Relaxed surfaces of HgAs2Sn2 (P-3m1)

Miller indices refer to the conventional cell with roughly a = 4.0 Å, c = 10.5 Å. A slab's termination, or an adsorbate's site, needn't be the most stable one. Unless it was free, the lattice is the bulk crystal's, which may come from another functional.

A (0001) slab (4 As, 2 Hg and 4 Sn atoms), relaxed in r2SCAN+rVV10:
10
Lattice="4.1428 0 0 -2.0714 3.5878 0 0 0 31.7461" pbc="T T F"
Sn 2.071 1.196 7.162
As 0 0 8.45
Hg 0 0 10.96
As 0 0 13.482
Sn 0 2.392 14.756
Sn 2.071 1.196 16.99
As 0 0 18.264
Hg 0 0 20.786
As 0 0 23.297
Sn 0 2.392 24.584
